Relaxed structures: Cmcm TiSi2(010) on Im-3m W(110)

5 cells of TiSi2(010) on 9 of W(110), with [20-1] along [1-12]; the film is strained by +3.3% and −2.0% in the plane and −0.1% along its normal. The learned potential PET-MAD placed the film on the substrate, for up to three pairs of terminations. DFT then relaxed up to 6 Å on each side of the interface, with the rest of the substrate held and the rest of the film rigid, and the same atoms of each slab alone.

The interface (40 Si, 20 Ti and 54 W atoms), relaxed in r2SCAN+rVV10:
114
Lattice="0 7.7376 0 -8.2069 0 0 0 0 38.4" pbc="T T F"
W -7.294 1.292 6.752
W -4.559 1.292 6.752
W -1.823 1.292 6.752
W -8.206 3.872 6.752
W -5.47 3.872 6.752
W -2.735 3.872 6.752
W -6.382 6.451 6.752
W -3.647 6.451 6.752
W -0.911 6.451 6.752
W -8.206 0.001 8.903
W -5.47 0.001 8.903
W -2.734 0.001 8.903
W -6.382 2.58 8.903
W -3.646 2.58 8.903
W -0.911 2.58 8.903
W -7.294 5.16 8.903
W -4.558 5.16 8.903
W -1.823 5.16 8.903
W -7.295 1.29 11.131
W -4.559 1.29 11.131
W -1.824 1.29 11.131
W -5.471 3.869 11.131
W -2.736 3.869 11.131
W 0 3.869 11.131
W -6.383 6.448 11.131
W -3.647 6.448 11.131
W -0.912 6.448 11.131
W -5.474 0.004 13.365
W -2.737 0.003 13.361
W -0.003 0.003 13.366
W -6.386 2.58 13.357
W -3.648 2.58 13.367
W -0.91 2.58 13.357
W -7.293 5.156 13.366
W -4.559 5.157 13.361
W -1.822 5.156 13.365
W -7.302 1.282 15.598
W -4.578 1.295 15.596
W -1.836 1.298 15.595
W -8.201 3.88 15.598
W -5.46 3.863 15.595
W -2.718 3.866 15.596
W -6.391 6.447 15.6
W -3.648 6.449 15.579
W -0.904 6.452 15.6
W -2.8 0.065 17.75
W -6.382 2.567 17.778
W -0.913 2.595 17.779
W -4.497 5.097 17.75
W -1.798 5.221 17.831
W -5.498 7.68 17.831
W -0.054 0.006 17.86
W -3.647 2.581 17.945
W -7.243 5.156 17.86
Si -6.934 1.107 19.742
Si -0.368 4.061 19.744
Si -5.416 5.866 19.839
Si -1.882 7.039 19.84
Si -3.65 2.585 20.43
Ti -4.415 0.312 20.456
Ti -1.218 1.684 20.452
Ti -6.083 3.484 20.451
Ti -2.885 4.858 20.456
Ti -7.753 6.453 20.54
Si -2.816 1.014 22.448
Si -5.306 1.83 22.447
Si -7.754 2.585 22.385
Si -1.994 3.34 22.447
Si -4.485 4.156 22.448
Si -1.196 5.66 22.426
Si -3.65 6.454 22.431
Si -6.104 7.247 22.426
Si -0.357 0.249 22.468
Si -6.943 4.92 22.468
Ti -6.936 1.043 24.443
Ti -3.651 2.585 24.422
Ti -0.365 4.127 24.443
Ti -5.295 5.692 24.444
Ti -2.007 7.215 24.444
Si -4.472 0.264 25.016
Si -1.189 1.812 25.016
Si -6.113 3.359 25.016
Si -2.83 4.907 25.016
Si -7.755 6.454 25.016
Si -2.829 1.035 26.568
Si -7.753 2.583 26.568
Si -4.47 4.13 26.568
Si -1.188 5.678 26.568
Si -6.112 7.225 26.568
Ti -0.366 0.261 27.15
Ti -5.29 1.808 27.15
Ti -2.007 3.356 27.15
Ti -6.931 4.903 27.15
Ti -3.648 6.451 27.15
Si -6.932 1.041 29.136
Si -3.649 2.589 29.136
Si -0.366 4.136 29.136
Si -5.291 5.684 29.136
Si -2.008 7.231 29.136
Si -4.47 0.266 29.174
Si -1.187 1.813 29.174
Si -6.111 3.361 29.174
Si -2.828 4.908 29.174
Si -7.752 6.455 29.174
Ti -2.829 1.037 31.118
Ti -7.754 2.585 31.118
Ti -4.471 4.132 31.118
Ti -1.188 5.68 31.118
Ti -6.112 7.228 31.118
Si -0.366 0.262 31.703
Si -5.29 1.81 31.703
Si -2.007 3.357 31.703
Si -6.932 4.905 31.703
Si -3.649 6.452 31.703

The strained slab of Cmcm TiSi2(010) alone (40 Si and 20 Ti atoms), relaxed in r2SCAN+rVV10:
60
Lattice="0 7.7376 0 -8.2069 0 0 0 0 25.6" pbc="T T F"
Si -6.933 1.043 7.012
Si -3.65 2.591 7.012
Si -0.367 4.138 7.012
Si -5.291 5.686 7.012
Si -2.008 7.234 7.012
Ti -4.47 0.27 7.481
Ti -1.188 1.817 7.481
Ti -6.112 3.365 7.481
Ti -2.829 4.912 7.481
Ti -7.753 6.46 7.481
Si -2.829 1.044 9.43
Si -7.753 2.591 9.43
Si -4.471 4.139 9.43
Si -1.188 5.686 9.43
Si -6.112 7.234 9.43
Si -0.367 0.27 9.458
Si -5.291 1.817 9.458
Si -2.009 3.365 9.458
Si -6.933 4.912 9.458
Si -3.65 6.46 9.458
Ti -6.933 1.044 11.437
Ti -3.65 2.591 11.437
Ti -0.367 4.139 11.437
Ti -5.292 5.686 11.437
Ti -2.009 7.234 11.437
Si -4.471 0.271 12.028
Si -1.189 1.818 12.028
Si -6.113 3.366 12.028
Si -2.83 4.913 12.028
Si -7.754 6.461 12.028
Si -2.829 1.042 13.58
Si -7.753 2.589 13.58
Si -4.47 4.137 13.58
Si -1.187 5.684 13.58
Si -6.111 7.232 13.58
Ti -0.365 0.267 14.162
Ti -5.289 1.815 14.162
Ti -2.007 3.362 14.162
Ti -6.931 4.91 14.162
Ti -3.648 6.457 14.162
Si -6.931 1.048 16.148
Si -3.649 2.595 16.148
Si -0.366 4.143 16.148
Si -5.29 5.69 16.148
Si -2.007 7.237 16.148
Si -4.469 0.272 16.186
Si -1.186 1.819 16.186
Si -6.111 3.367 16.186
Si -2.828 4.914 16.186
Si -7.752 6.462 16.186
Ti -2.829 1.044 18.131
Ti -7.753 2.591 18.131
Ti -4.47 4.139 18.131
Ti -1.188 5.686 18.131
Ti -6.112 7.234 18.131
Si -0.366 0.268 18.715
Si -5.29 1.816 18.715
Si -2.007 3.364 18.715
Si -6.931 4.911 18.715
Si -3.648 6.459 18.715

The interface (40 Si, 20 Ti and 54 W atoms), relaxed in r2SCAN+rVV10:
114
Lattice="0 7.7376 0 -8.2069 0 0 0 0 38.4" pbc="T T F"
W -7.294 1.292 6.878
W -4.559 1.292 6.878
W -1.823 1.292 6.878
W -8.206 3.872 6.878
W -5.47 3.872 6.878
W -2.735 3.872 6.878
W -6.382 6.451 6.878
W -3.647 6.451 6.878
W -0.911 6.451 6.878
W -8.206 0.001 9.029
W -5.47 0.001 9.029
W -2.734 0.001 9.029
W -6.382 2.58 9.029
W -3.646 2.58 9.029
W -0.911 2.58 9.029
W -7.294 5.16 9.029
W -4.558 5.16 9.029
W -1.823 5.16 9.029
W -7.295 1.29 11.257
W -4.559 1.29 11.257
W -1.824 1.29 11.257
W -5.471 3.869 11.257
W -2.736 3.869 11.257
W 0 3.869 11.257
W -6.383 6.448 11.257
W -3.647 6.448 11.257
W -0.912 6.448 11.257
W -5.471 0 13.482
W -2.73 0.005 13.494
W -6.392 2.578 13.481
W -3.641 2.579 13.489
W -0.914 2.577 13.496
W -7.302 5.158 13.489
W -4.551 5.16 13.481
W -1.821 5.16 13.496
W -0.006 7.732 13.494
W -7.309 1.29 15.708
W -4.563 1.288 15.699
W -5.471 3.869 15.669
W -2.702 3.856 15.746
W -0.033 3.881 15.746
W -6.38 6.449 15.699
W -3.633 6.447 15.708
W -1.816 1.294 15.752
W -0.92 6.443 15.752
W -6.423 2.641 17.825
W -4.519 5.096 17.825
W -8.182 0.045 17.948
W -5.471 -0.001 17.933
W -3.716 2.496 17.921
W -7.226 5.241 17.921
W -2.76 7.692 17.949
W -0.902 2.583 18.119
W -1.833 5.154 18.119
Si -5.47 3.868 19.861
Si -3.86 0.925 20.154
Ti -6.414 1.503 20.201
Ti -4.525 6.232 20.201
Si -7.079 6.81 20.152
Ti -2.891 3.229 20.264
Ti -8.049 4.505 20.264
Ti -1.367 7.735 20.288
Si -0.567 2.261 20.831
Si -2.165 5.473 20.832
Si -5.47 7.736 22.114
Si -2.323 1.508 22.209
Si -6.998 3.13 22.181
Si -3.942 4.604 22.181
Si -0.409 6.226 22.209
Ti -7.922 0.794 22.941
Ti -1.366 3.867 22.903
Ti -3.017 6.94 22.941
Ti -4.661 2.295 22.95
Ti -6.278 5.439 22.95
Si -3.838 0.772 24.906
Si -6.29 1.545 24.887
Si -0.549 2.319 24.905
Si -3.009 3.092 24.876
Si -5.47 3.867 24.904
Si -7.931 4.642 24.876
Si -2.183 5.415 24.905
Si -4.649 6.189 24.887
Si -7.101 6.962 24.906
Si -1.366 7.736 24.877
Ti -2.187 1.546 26.89
Ti -7.111 3.094 26.89
Ti -3.828 4.641 26.89
Ti -0.545 6.189 26.89
Ti -5.47 7.736 26.89
Si -7.932 0.772 27.511
Si -4.649 2.319 27.511
Si -1.366 3.867 27.511
Si -6.29 5.414 27.511
Si -3.008 6.962 27.511
Si -6.291 1.543 29.098
Si -3.009 3.09 29.098
Si -7.933 4.638 29.098
Si -4.65 6.185 29.098
Si -1.367 7.733 29.098
Ti -3.828 0.768 29.613
Ti -0.545 2.316 29.613
Ti -5.47 3.864 29.613
Ti -2.187 5.411 29.613
Ti -7.111 6.959 29.613
Si -7.941 0.771 31.64
Si -2.187 1.542 31.613
Si -4.659 2.318 31.64
Si -7.111 3.09 31.613
Si -1.376 3.866 31.64
Si -3.828 4.637 31.613
Si -6.3 5.413 31.64
Si -0.546 6.185 31.613
Si -3.017 6.961 31.64
Si -5.47 7.732 31.613

The strained slab of Cmcm TiSi2(010) alone (40 Si and 20 Ti atoms), relaxed in r2SCAN+rVV10:
60
Lattice="0 7.7376 0 -8.2069 0 0 0 0 25.6" pbc="T T F"
Ti -6.288 1.542 7.15
Ti -3.006 3.089 7.15
Ti -4.646 6.184 7.149
Ti -1.364 7.732 7.15
Ti -7.928 4.637 7.15
Si -3.826 0.768 7.337
Si -0.543 2.316 7.344
Si -5.467 3.863 7.345
Si -2.184 5.41 7.344
Si -7.108 6.958 7.336
Si -2.185 1.542 9.058
Si -7.108 3.09 9.06
Si -3.825 4.637 9.059
Si -0.541 6.185 9.058
Si -5.467 7.732 9.056
Ti -7.929 0.768 9.723
Ti -4.646 2.316 9.724
Ti -1.363 3.863 9.724
Ti -6.287 5.41 9.724
Ti -3.005 6.958 9.723
Si -3.826 0.768 11.715
Si -6.288 1.543 11.683
Si -0.543 2.316 11.716
Si -3.005 3.091 11.683
Si -5.467 3.863 11.716
Si -7.929 4.638 11.683
Si -2.184 5.411 11.716
Si -4.647 6.186 11.683
Si -7.108 6.958 11.715
Si -1.364 7.733 11.683
Ti -2.185 1.543 13.677
Ti -7.109 3.091 13.677
Ti -3.826 4.638 13.677
Ti -0.544 6.186 13.677
Ti -5.468 7.733 13.677
Si -7.93 0.769 14.298
Si -4.647 2.316 14.298
Si -1.364 3.864 14.298
Si -6.288 5.411 14.298
Si -3.006 6.959 14.298
Si -6.29 1.54 15.885
Si -3.007 3.087 15.885
Si -7.931 4.635 15.885
Si -4.648 6.182 15.885
Si -1.365 7.73 15.885
Ti -3.826 0.765 16.4
Ti -0.544 2.313 16.4
Ti -5.468 3.861 16.4
Ti -2.185 5.408 16.4
Ti -7.109 6.956 16.4
Si -7.94 0.768 18.427
Si -2.185 1.539 18.399
Si -4.657 2.315 18.427
Si -7.109 3.087 18.399
Si -1.374 3.863 18.427
Si -3.826 4.634 18.399
Si -6.298 5.41 18.427
Si -0.544 6.182 18.399
Si -3.015 6.958 18.427
Si -5.468 7.729 18.399

The interface (40 Si, 20 Ti and 54 W atoms), relaxed in r2SCAN+rVV10:
114
Lattice="0 7.7376 0 -8.2069 0 0 0 0 38.4" pbc="T T F"
W -7.294 1.292 6.933
W -4.559 1.292 6.933
W -1.823 1.292 6.933
W -8.206 3.872 6.933
W -5.47 3.872 6.933
W -2.735 3.872 6.933
W -6.382 6.451 6.933
W -3.647 6.451 6.933
W -0.911 6.451 6.933
W -8.206 0.001 9.084
W -5.47 0.001 9.084
W -2.734 0.001 9.084
W -6.382 2.58 9.084
W -3.646 2.58 9.084
W -0.911 2.58 9.084
W -7.294 5.16 9.084
W -4.558 5.16 9.084
W -1.823 5.16 9.084
W -7.295 1.29 11.312
W -4.559 1.29 11.312
W -1.824 1.29 11.312
W -5.471 3.869 11.312
W -2.736 3.869 11.312
W 0 3.869 11.312
W -6.383 6.448 11.312
W -3.647 6.448 11.312
W -0.912 6.448 11.312
W -8.204 0.001 13.549
W -5.47 0.001 13.547
W -2.744 -0.001 13.545
W -3.654 2.579 13.546
W -0.914 2.58 13.542
W -7.3 5.164 13.545
W -4.571 5.157 13.543
W -1.825 5.159 13.544
W -6.389 2.582 13.552
W -1.81 1.287 15.746
W -7.265 1.299 15.787
W -4.573 1.305 15.802
W -5.503 3.873 15.79
W -2.768 3.856 15.769
W -0.006 3.866 15.796
W -3.66 6.444 15.765
W -0.919 6.443 15.767
W -6.383 6.459 15.779
W -0.919 2.549 17.914
W -2.697 7.726 17.931
W -3.621 2.551 17.978
W -1.89 5.123 18.009
W -7.376 5.212 17.999
W -4.599 5.153 17.965
W -8.185 7.736 17.97
W -5.434 0.024 18.057
W -6.392 2.678 18.225
Si -3.494 6.175 19.957
Si -2.092 3.123 20.149
Si -4.688 3.718 20.143
Si -6.58 6.789 20.072
Si -3.137 0.812 20.239
Si -5.584 1.347 20.313
Si -8.002 2.177 20.265
Si -0.741 0.013 20.354
Si -7.008 4.395 20.361
Si -1.12 5.348 20.36
Ti -3.844 2.263 22.181
Ti -5.474 5.297 22.214
Ti -2.21 6.883 22.243
Ti -7.174 0.683 22.296
Ti -0.527 3.772 22.288
Si -3.018 4.563 22.844
Si -4.685 7.652 22.826
Si -1.399 1.47 22.87
Si -6.306 2.994 22.886
Si -7.938 6.088 22.877
Si -3.046 0.689 24.419
Si -7.96 2.237 24.449
Si -4.664 3.784 24.42
Si -1.389 5.328 24.433
Si -6.305 6.872 24.425
Ti -5.493 1.459 25.002
Ti -2.21 3.006 25.002
Ti -7.135 4.554 25.002
Ti -3.852 6.101 25.002
Ti -0.569 7.649 25.002
Si -7.137 0.687 26.977
Si -1.394 1.46 26.994
Si -3.854 2.234 26.977
Si -6.318 3.008 26.994
Si -0.571 3.782 26.977
Si -3.035 4.555 26.994
Si -5.495 5.329 26.977
Si -7.96 6.103 26.994
Si -2.213 6.877 26.977
Si -4.677 7.65 26.994
Ti -3.033 0.685 28.943
Ti -7.957 2.233 28.943
Ti -4.674 3.78 28.943
Ti -1.392 5.328 28.943
Ti -6.316 6.875 28.943
Si -5.495 1.46 29.605
Si -2.212 3.007 29.605
Si -7.137 4.555 29.605
Si -3.854 6.102 29.605
Si -0.571 7.65 29.605
Si -7.136 0.685 31.309
Si -3.853 2.232 31.309
Si -0.571 3.78 31.309
Si -5.495 5.328 31.309
Si -2.212 6.875 31.309
Ti -1.391 1.458 31.517
Ti -6.315 3.006 31.517
Ti -3.032 4.554 31.517
Ti -7.957 6.101 31.517
Ti -4.674 7.649 31.517

The strained slab of Cmcm TiSi2(010) alone (40 Si and 20 Ti atoms), relaxed in r2SCAN+rVV10:
60
Lattice="0 7.7376 0 -8.2069 0 0 0 0 25.6" pbc="T T F"
Si -3.117 0.684 7.079
Si -8.041 2.232 7.079
Si -4.758 3.779 7.079
Si -1.476 5.327 7.079
Si -6.4 6.874 7.079
Si -5.579 1.458 7.151
Si -2.296 3.006 7.151
Si -7.22 4.553 7.151
Si -3.937 6.101 7.151
Si -0.654 7.648 7.151
Ti -7.22 0.684 9.194
Ti -3.938 2.232 9.194
Ti -0.655 3.779 9.194
Ti -5.579 5.327 9.194
Ti -2.296 6.874 9.194
Si -1.476 1.458 9.695
Si -6.4 3.005 9.695
Si -3.117 4.553 9.695
Si -8.041 6.1 9.695
Si -4.758 7.648 9.695
Si -3.117 0.684 11.291
Si -8.041 2.232 11.291
Si -4.758 3.779 11.291
Si -1.476 5.327 11.291
Si -6.4 6.874 11.291
Ti -5.579 1.458 11.914
Ti -2.296 3.006 11.914
Ti -7.22 4.553 11.914
Ti -3.937 6.101 11.914
Ti -0.654 7.648 11.914
Si -7.222 0.686 13.889
Si -1.48 1.459 13.906
Si -3.94 2.233 13.889
Si -6.404 3.007 13.906
Si -0.657 3.781 13.889
Si -3.121 4.554 13.906
Si -5.581 5.328 13.889
Si -8.045 6.102 13.906
Si -2.298 6.876 13.889
Si -4.762 7.649 13.906
Ti -3.119 0.684 15.855
Ti -8.043 2.232 15.855
Ti -4.76 3.779 15.855
Ti -1.477 5.327 15.855
Ti -6.401 6.874 15.855
Si -5.581 1.459 16.517
Si -2.298 3.006 16.517
Si -7.222 4.554 16.517
Si -3.939 6.101 16.517
Si -0.657 7.649 16.517
Si -7.222 0.684 18.221
Si -3.939 2.232 18.221
Si -0.656 3.779 18.221
Si -5.58 5.327 18.221
Si -2.297 6.874 18.221
Ti -1.476 1.458 18.429
Ti -6.401 3.005 18.429
Ti -3.118 4.553 18.429
Ti -8.042 6.1 18.429
Ti -4.759 7.648 18.429
